Relaxed point defects in Zr2BN (Cmcm)

Each is one defect in a periodic cell, named by the atoms that it adds and removes. Nearby atoms may have rearranged, and its site needn't be the most stable one. Unless it was free, the lattice is the bulk crystal's, which may come from another functional.

One interstitial Cd atom (B18CdN18Zr36), relaxed in r2SCAN with the lattice free:
73
Lattice="0 -0.0208 -9.7327 5.0713 9.6547 0.0209 20.2852 19.3094 0.0418" pbc="T T T"
N 3.385 3.63 -8.89
Zr 3.385 5.846 -8.87
B 6.764 9.205 -8.885
Zr 8.457 11.035 -8.881
B 15.22 18.86 -8.864
N 11.83 13.322 -8.841
Zr 11.832 15.526 -8.841
Zr 15.223 15.526 -8.841
Cd 18.599 18.44 -8.842
Zr 16.886 20.744 -8.845
Zr 20.313 20.744 -8.845
N 20.298 22.976 -8.82
N 5.096 5.935 -7.257
Zr 8.457 8.227 -7.257
Zr 10.14 13.378 -7.252
B 6.791 10.074 -7.249
B 10.122 10.074 -7.249
Zr 13.528 13.375 -7.219
N 13.528 15.604 -7.243
Zr 21.987 23.033 -7.231
N 21.96 25.244 -7.215
Zr 5.215 8.179 -7.1
Zr 16.769 17.834 -7.079
B 18.599 19.867 -7.086
Zr 3.385 5.849 -5.663
N 3.385 3.653 -5.644
B 6.809 9.278 -5.619
Zr 8.457 11.07 -5.632
N 11.822 13.279 -5.622
Zr 11.856 15.486 -5.611
Zr 15.2 15.486 -5.611
B 15.176 18.933 -5.598
B 18.599 18.889 -5.601
Zr 16.901 20.685 -5.575
Zr 20.297 20.685 -5.575
N 20.305 22.933 -5.601
Zr 5.134 8.201 -4.067
N 5.078 5.941 -4.024
Zr 8.457 8.243 -4.014
B 6.792 10.087 -4.011
B 10.122 10.087 -4.011
Zr 10.146 13.394 -3.995
Zr 13.528 13.398 -3.993
N 13.528 15.63 -4.002
Zr 16.851 17.855 -4.046
B 18.599 19.627 -4.008
Zr 21.981 23.049 -3.974
N 21.978 25.25 -3.982
B 18.599 18.567 -2.544
N 3.385 3.66 -2.407
Zr 3.385 5.907 -2.424
B 6.796 9.269 -2.417
Zr 8.457 11.07 -2.393
N 11.801 13.309 -2.396
Zr 11.863 15.503 -2.405
Zr 15.193 15.503 -2.405
B 15.189 18.923 -2.396
Zr 16.955 20.685 -2.37
Zr 20.244 20.685 -2.37
N 20.326 22.964 -2.375
B 18.599 19.349 -1.087
Zr 5.241 8.129 -0.939
Zr 16.744 17.784 -0.918
N 5.088 5.927 -0.797
Zr 8.457 8.254 -0.769
B 6.771 10.093 -0.773
B 10.142 10.093 -0.773
Zr 10.14 13.391 -0.764
N 13.528 15.691 -0.765
N 21.968 25.237 -0.755
Zr 13.528 13.41 -0.749
B 18.599 20.877 -0.698
Zr 21.987 23.046 -0.743
